Relaxed crystal structures

Sc2CoIn8 (P4/mmm), relaxed in r2SCAN:
{"group": "P4/mmm", "cell": {"a": 4.476, "c": 11.829}, "sites": [["Sc", "2g", 0, 0, 0.3084], ["Co", "1a", 0, 0, 0], ["In", "2e", 0, 0.5, 0.5], ["In", "2h", 0.5, 0.5, 0.3084], ["In", "4i", 0, 0.5, 0.1224]]}

Sc2CoIrSi2 (Pmc21), relaxed in r2SCAN:
{"group": "Pmc2_1", "cell": {"a": 4.024, "b": 7.04, "c": 6.466}, "sites": [["Sc", "2a", 0, 0.4383, 0], ["Sc", "2b", 0.5, 0.0548, 0.0013], ["Co", "2a", 0, 0.8125, 0.1419], ["Ir", "2b", 0.5, 0.691, 0.8318], ["Si", "2a", 0, 0.8758, 0.7883], ["Si", "2b", 0.5, 0.6457, 0.2044]]}

ScZr2Co3Sb3 (Imm2), relaxed in r2SCAN:
{"group": "Imm2", "cell": {"a": 4.283, "b": 12.898, "c": 6.073}, "sites": [["Sc", "2a", 0, 0, 0], ["Zr", "4d", 0, 0.3319, 0.0024], ["Co", "2b", 0, 0.5, 0.2438], ["Co", "4d", 0, 0.1685, 0.2555], ["Sb", "2a", 0, 0, 0.4981], ["Sb", "4d", 0, 0.3361, 0.5023]]}

ScHfCo2Si2 (Pmn21), relaxed in r2SCAN:
{"group": "Pmn2_1", "cell": {"a": 3.959, "b": 6.389, "c": 6.872}, "sites": [["Sc", "2a", 0, 0.742, 0.69], ["Hf", "2a", 0, 0.2415, 0.7933], ["Co", "2a", 0, 0.9052, 0.0569], ["Co", "2a", 0, 0.4084, 0.4279], ["Si", "2a", 0, 0.5389, 0.0973], ["Si", "2a", 0, 0.0423, 0.3875]]}

ScHfFeCoSi2 (Pmn21), relaxed in r2SCAN:
{"group": "Pmn2_1", "cell": {"a": 3.968, "b": 6.397, "c": 6.876}, "sites": [["Sc", "2a", 0, 0.7414, 0.69], ["Hf", "2a", 0, 0.2417, 0.7943], ["Fe", "2a", 0, 0.9034, 0.0543], ["Co", "2a", 0, 0.4076, 0.4312], ["Si", "2a", 0, 0.5408, 0.0995], ["Si", "2a", 0, 0.0435, 0.3848]]}

ScNbCo2Si2 (Pmn21), relaxed in r2SCAN:
{"group": "Pmn2_1", "cell": {"a": 3.801, "b": 6.268, "c": 6.968}, "sites": [["Sc", "2a", 0, 0.756, 0.685], ["Nb", "2a", 0, 0.26, 0.8007], ["Co", "2a", 0, 0.9004, 0.0564], ["Co", "2a", 0, 0.3976, 0.4274], ["Si", "2a", 0, 0.5344, 0.1017], ["Si", "2a", 0, 0.0275, 0.3818]]}

ScCoRuSi (F-43m), relaxed in r2SCAN:
{"group": "F-43m", "cell": {"a": 5.945}, "sites": [["Si", "4a", 0, 0, 0], ["Sc", "4b", 0.5, 0.5, 0.5], ["Co", "4c", 0.25, 0.25, 0.25], ["Ru", "4d", 0.75, 0.75, 0.75]]}

ScHfZrCo3Si3 (Pna21), relaxed in r2SCAN:
{"group": "Pna2_1", "cell": {"a": 6.424, "b": 6.91, "c": 11.86}, "sites": [["Sc", "4a", 0.9948, 0.6993, 0], ["Zr", "4a", 0.9932, 0.6963, 0.3322], ["Hf", "4a", 0.9918, 0.6981, 0.665], ["Co", "4a", 0.1551, 0.0681, -0.0006], ["Co", "4a", 0.1524, 0.067, 0.331], ["Co", "4a", 0.1542, 0.0631, 0.6669], ["Si", "4a", 0.7909, 0.1023, -0.0009], ["Si", "4a", 0.7889, 0.106, 0.3331], ["Si", "4a", 0.788, 0.1023, 0.6649]]}

ScZrCo2Si2 (Pmn21), relaxed in r2SCAN:
{"group": "Pmn2_1", "cell": {"a": 3.978, "b": 6.456, "c": 6.881}, "sites": [["Sc", "2a", 0, 0.7399, 0.69], ["Zr", "2a", 0, 0.2401, 0.794], ["Co", "2a", 0, 0.9033, 0.056], ["Co", "2a", 0, 0.4076, 0.4258], ["Si", "2a", 0, 0.5401, 0.096], ["Si", "2a", 0, 0.0445, 0.3873]]}

Sc2ZrCo3Si3 (Pnma), relaxed in r2SCAN:
{"group": "Pnma", "cell": {"a": 6.458, "b": 11.971, "c": 6.83}, "sites": [["Zr", "4c", 0.9872, 0.25, 0.6951], ["Sc", "8d", 0.9883, 0.5826, 0.6984], ["Co", "4c", 0.1574, 0.25, 0.0621], ["Co", "8d", 0.1536, 0.5847, 0.0657], ["Si", "4c", 0.7947, 0.25, 0.1075], ["Si", "8d", 0.7936, 0.5817, 0.1052]]}

ScZrCo2Si2 (Pmc21), relaxed in r2SCAN:
{"group": "Pmc2_1", "cell": {"a": 3.984, "b": 6.872, "c": 6.463}, "sites": [["Sc", "2a", 0, 0.4498, 0.99], ["Zr", "2b", 0.5, 0.0544, 0.0111], ["Co", "2a", 0, 0.8177, 0.1544], ["Co", "2b", 0.5, 0.6868, 0.8438], ["Si", "2a", 0, 0.8534, 0.7927], ["Si", "2b", 0.5, 0.6451, 0.2075]]}

ScZrCo2Si2 (P-62m), relaxed in r2SCAN:
{"group": "P-62m", "cell": {"a": 6.628, "c": 7.086}, "sites": [["Sc", "3f", 0.593, 0, 0], ["Zr", "3g", 0.5913, 0, 0.5], ["Co", "6i", 0.2482, 0, 0.2531], ["Si", "4h", "1/3", "2/3", 0.2475], ["Si", "1a", 0, 0, 0], ["Si", "1b", 0, 0, 0.5]]}
